Relaxed surfaces of HfB2O5 (P21/c)

Miller indices refer to the conventional cell with roughly a = 4.4 Å, b = 6.9 Å, c = 9.0 Å, beta = 90.8°. A slab's termination, or an adsorbate's site, needn't be the most stable one. Unless it was free, the lattice is the bulk crystal's, which may come from another functional.

A (011) slab (16 B, 8 Hf and 40 O atoms), relaxed in r2SCAN:
64
Lattice="4.3847 0 0 0.1116 11.3197 0 0 0 25.4447" pbc="T T F"
O 1.41 8.122 7.584
O 3.462 2.676 7.897
B 2.162 2.642 8.051
O 2.956 5.655 8.119
O 1.439 1.425 8.155
O 1.415 3.698 8.515
Hf 4.295 7.106 8.534
B 1.971 8.961 8.542
O 1.463 10.416 8.609
B 2.079 0.27 8.656
O 3.387 8.99 8.745
B 2.144 4.973 9.023
O 3.316 0.384 9.199
O 1.045 5.746 9.614
Hf 4.372 2.417 9.667
O 1.281 8.431 9.899
O 3.04 4.323 10.172
Hf 4.411 10.216 10.319
O 3.335 6.989 10.407
O 0.969 0.803 10.654
B 2.269 7.862 10.861
O 2.806 2.221 11.145
O 0.914 3.673 11.21
B 2.328 3.607 11.302
O 2.951 9.063 11.36
Hf 4.367 5.589 11.511
B 2.005 1.082 11.648
O 1.488 7.097 11.827
O 3.081 11.288 11.873
B 2.366 10 12.295
O 0.955 10.097 12.252
O 2.908 4.246 12.485
O 1.365 1.289 12.96
B 2.019 6.855 13.15
O 3.43 6.758 13.193
O 1.304 5.567 13.572
O 2.896 9.758 13.618
B 2.268 4.453 13.797
Hf 4.403 11.266 13.934
B 1.945 1.929 14.143
O 1.434 7.792 14.085
O 3.359 1.862 14.235
O 1.467 3.314 14.3
B 2.116 8.993 14.584
O 3.304 4.732 14.791
O 1.05 9.866 15.038
Hf 4.359 6.639 15.126
O 1.233 1.212 15.273
O 3.104 8.424 15.545
Hf 4.285 3.119 15.777
O 3.34 11.109 15.831
O 0.957 5.151 16.246
B 2.129 0.563 16.422
O 0.998 7.865 16.699
B 2.194 5.265 16.789
O 2.922 6.439 16.835
O 2.858 1.838 16.93
B 2.413 7.894 16.903
Hf 4.474 9.749 16.911
O 2.834 4.11 17.29
O 1.429 11.2 17.326
B 2.111 2.894 17.394
O 0.811 2.859 17.548
O 2.975 8.734 17.861

A (010) slab (16 B, 8 Hf and 40 O atoms), relaxed in r2SCAN:
64
Lattice="4.3847 0 0 0.1116 8.9687 0 0 0 29.2043" pbc="T T F"
O 1.419 3.841 7.552
B 2.114 4.812 8.169
O 1.505 6.098 8.405
O 2.953 1.591 8.613
O 3.389 4.674 8.683
Hf 0.084 2.894 8.776
O 3.527 7.287 8.949
B 2.232 7.119 9.036
B 2.438 1.517 9.926
O 1.011 1.616 10.095
O 1.091 4.206 10.143
O 1.492 7.682 10.074
Hf 4.446 6.024 10.219
O 3.136 2.798 10.617
O 2.935 0.484 10.851
B 2.148 3.812 11.065
B 2.193 8.347 11.242
O 2.925 5.028 11.345
O 3.12 7.289 11.782
Hf 4.394 1.577 12.092
O 1.48 3.195 12.197
O 1.008 6.148 12.244
O 1.149 8.741 12.164
B 2.421 6.035 12.277
O 3.372 0.342 13.528
O 3.488 2.925 13.532
B 2.076 3.032 13.508
O 3.016 5.872 13.593
Hf 0.097 7.495 13.636
O 1.358 1.764 13.965
O 1.575 4.034 14.439
B 2.32 0.735 14.453
B 2.376 5.219 14.751
O 1.63 8.519 14.766
O 1.414 6.248 15.24
O 2.96 1.388 15.611
Hf 0.041 3.011 15.568
O 3.428 4.826 15.677
O 3.544 7.409 15.673
B 2.132 7.516 15.696
B 2.365 1.55 16.927
O 0.952 1.663 16.96
O 1.093 4.257 17.04
O 1.535 7.679 17.007
Hf 4.45 6.062 17.112
O 3.064 2.805 17.423
O 2.869 0.544 17.859
B 2.137 3.863 17.962
B 2.203 8.296 18.139
O 2.991 4.968 18.353
O 3.192 7.282 18.587
Hf 4.391 1.54 18.985
O 1.436 3.198 19.13
O 1.067 6.1 19.109
O 1.147 8.69 19.062
B 2.493 6.002 19.279
B 2.177 2.635 20.169
O 3.472 2.803 20.255
Hf 0.14 7.379 20.428
O 3.333 0.189 20.521
O 3.008 6.076 20.592
O 1.449 1.614 20.799
B 2.059 0.327 21.035
O 1.475 8.325 21.652

A (11-1) slab (24 B, 12 Hf and 60 O atoms), relaxed in r2SCAN:
96
Lattice="8.1807 0 0 -2.2903 9.667 0 0 0 24.8167" pbc="T T F"
O 3.725 1.934 7.436
O -0.791 7.709 7.542
O 0.932 9.324 7.759
O 3.468 6.357 7.982
B 6.172 7.46 8.047
O 5.2 8.448 8.019
B 4.217 2.987 8.131
B 3.008 1.018 8.241
O 5.553 3.151 8.253
Hf 2.923 8.176 8.264
O 1.576 1.517 8.393
O -0.159 4.848 8.393
B 0.081 8.353 8.47
O 3.331 3.84 8.798
O 5.973 6.268 8.75
O 5.866 0.374 8.965
Hf 1.191 3.548 8.953
O 1.108 7.428 9.024
Hf -0.094 0.438 9.247
O -0.581 2.458 9.268
B -1.079 5.408 9.291
B 6.253 3.037 9.492
O -0.669 8.92 9.622
O 3.596 0.958 9.7
Hf 4.144 5.639 9.742
B 5.031 0.925 9.987
O 6.27 4.405 10.093
O 3.532 7.637 10.103
O 1.869 5.503 10.161
B 0.918 6.679 10.259
O -0.413 6.097 10.415
O 5.56 2.173 10.49
O 1.372 3.368 10.977
O 5.029 9.192 11.004
B 3.721 8.552 11.207
O 5.06 0.031 11.26
O 0.754 1.121 11.258
B 1.921 4.687 11.422
O 1.148 7.564 11.388
Hf 0.518 9.541 11.409
O 3.35 4.575 11.605
O 5.361 6.284 11.667
B 0.642 2.476 11.91
B 8.151 0.076 12.069
O -0.688 2.994 12.069
Hf -1.14 5.035 12.171
O 3.471 1.695 12.349
O 3.597 7.787 12.419
O -1.276 8.786 12.398
O 1.14 5.212 12.467
Hf 5.751 1.872 12.645
O 5.299 3.913 12.747
B 4.64 6.831 12.747
B 3.969 4.431 12.907
O 7.431 0.623 13.149
O 1.261 2.331 13.212
B 2.69 2.219 13.395
Hf 1.802 7.033 13.408
O 1.173 9.01 13.429
O 3.857 5.786 13.559
O -0.449 6.875 13.557
B -1.4 8.022 13.61
O 3.239 3.539 13.839
O 5.473 7.382 13.813
O -0.949 4.733 14.326
O 5.024 0.81 14.402
B 3.693 0.228 14.558
O 2.742 1.404 14.656
O 6.521 2.501 14.724
O -1.211 8.937 14.714
B -0.42 5.982 14.83
Hf 0.467 1.268 15.075
O 1.015 5.949 15.117
O 2.99 7.654 15.195
B 6.539 3.87 15.325
B 5.69 1.499 15.525
O 5.192 4.448 15.549
Hf 4.705 6.469 15.569
O 1.213 9.146 15.793
Hf 3.42 3.358 15.864
O -1.255 6.533 15.852
O 1.28 3.067 16.019
O 6.819 0.638 16.066
B 2.239 8.221 16.347
O 4.77 2.059 16.424
O 3.035 5.39 16.424
O 7.239 3.756 16.563
B 1.603 5.889 16.576
Hf -0.602 8.398 16.553
B 0.394 3.92 16.686
O 1.143 0.55 16.835
O 5.301 8.125 16.797
B 4.33 9.114 16.77
O 1.388 7.25 17.057
O 3.112 8.865 17.274
O 0.886 4.973 17.38

A (10-2) slab (32 B, 16 Hf and 80 O atoms), relaxed in r2SCAN:
128
Lattice="6.9064 0 0 0 12.4657 0 0 0 27.4365" pbc="T T F"
O 0.68 2.203 7.499
O 2.773 8.435 7.499
O 2.566 0.771 7.902
O 0.887 7.003 7.902
B 6.362 2.455 8.005
B 3.998 8.687 8.005
O 5.482 1.446 8.239
O 4.878 7.679 8.239
B 1.858 2.005 8.303
O 6.019 3.775 8.347
B 1.595 8.238 8.303
O 4.341 10.008 8.347
O 2.49 3.393 8.353
O 0.963 9.626 8.353
Hf 0.877 5.204 8.597
Hf 2.577 11.437 8.597
O 2.849 5.747 9.231
O 0.604 11.979 9.231
B 5.026 1.129 9.539
Hf 4.102 4.068 9.454
B 5.334 7.362 9.539
Hf 6.257 10.301 9.454
O 5.884 5.967 9.561
O 4.475 12.2 9.561
O 1.488 1.698 9.809
O 1.965 7.931 9.809
O 4.098 2.125 10.063
O 6.262 8.357 10.063
B 0.588 0.621 10.159
B 2.865 6.854 10.159
O 6.16 1.058 10.522
O 4.2 7.291 10.522
O 0.716 4.971 10.65
O 2.737 11.204 10.65
B 6.273 5.517 10.958
B 4.086 11.749 10.958
O 2.773 3.955 11.122
O 0.681 10.188 11.122
O 5.358 4.438 11.281
O 5.002 10.671 11.281
O 1.103 0.159 11.541
O 2.351 6.392 11.541
Hf 2.654 1.93 11.636
B 1.869 4.972 11.593
Hf 0.799 8.163 11.636
B 1.584 11.204 11.593
O 4.064 0.327 11.916
O 6.295 6.56 11.916
O 0.609 2.549 12.376
O 2.844 8.782 12.376
Hf 6.116 0.947 12.656
O 4.513 2.743 12.732
B 5.026 4.156 12.687
Hf 4.243 7.18 12.656
O 5.846 8.976 12.732
B 5.334 10.389 12.687
O 1.507 4.695 12.972
O 1.946 10.927 12.972
O 4.114 5.179 13.172
O 6.245 11.411 13.172
B 0.582 3.613 13.309
B 2.871 9.846 13.309
O 6.167 4.128 13.619
O 4.193 10.361 13.619
O 2.713 1.82 13.818
O 0.74 8.053 13.818
B 4.036 2.335 14.127
B 6.324 8.568 14.127
O 0.661 0.77 14.264
O 2.792 7.003 14.264
O 4.96 1.254 14.464
O 5.399 7.486 14.464
B 1.573 1.792 14.75
O 1.06 3.205 14.705
B 1.88 8.025 14.75
O 2.393 9.438 14.705
Hf 2.663 5.001 14.78
Hf 0.79 11.234 14.78
O 4.062 3.399 15.06
O 6.297 9.632 15.06
O 0.611 5.621 15.52
O 2.842 11.854 15.52
B 5.322 0.977 15.843
Hf 6.107 4.018 15.801
B 5.037 7.21 15.843
Hf 4.253 10.251 15.801
O 4.556 5.789 15.895
O 5.804 12.022 15.895
O 1.904 1.511 16.156
O 1.549 7.743 16.156
O 6.226 1.993 16.315
O 4.134 8.226 16.315
B 2.82 0.432 16.478
B 0.633 6.664 16.478
O 4.169 0.977 16.787
O 6.191 7.21 16.787
O 2.706 4.89 16.915
O 0.747 11.123 16.915
B 4.041 5.327 17.277
B 6.318 11.56 17.277
O 0.645 3.824 17.374
O 2.808 10.056 17.374
O 4.941 4.25 17.627
O 5.418 10.483 17.627
B 1.572 4.819 17.898
O 1.022 6.214 17.875
B 1.881 11.052 17.898
O 2.431 12.447 17.875
Hf 0.649 1.88 17.982
Hf 2.804 8.113 17.982
O 6.302 0.202 18.206
O 4.057 6.434 18.206
Hf 4.33 0.744 18.839
Hf 6.03 6.977 18.839
O 2.566 2.173 19.089
O 5.943 2.555 19.084
B 5.311 3.943 19.133
O 0.888 8.406 19.089
O 4.417 8.788 19.084
B 5.049 10.176 19.133
O 2.029 4.502 19.197
O 1.425 10.735 19.197
B 2.908 3.494 19.432
B 0.545 9.726 19.432
O 6.019 5.178 19.534
O 4.34 11.411 19.534
O 4.134 3.746 19.937
O 6.226 9.978 19.937
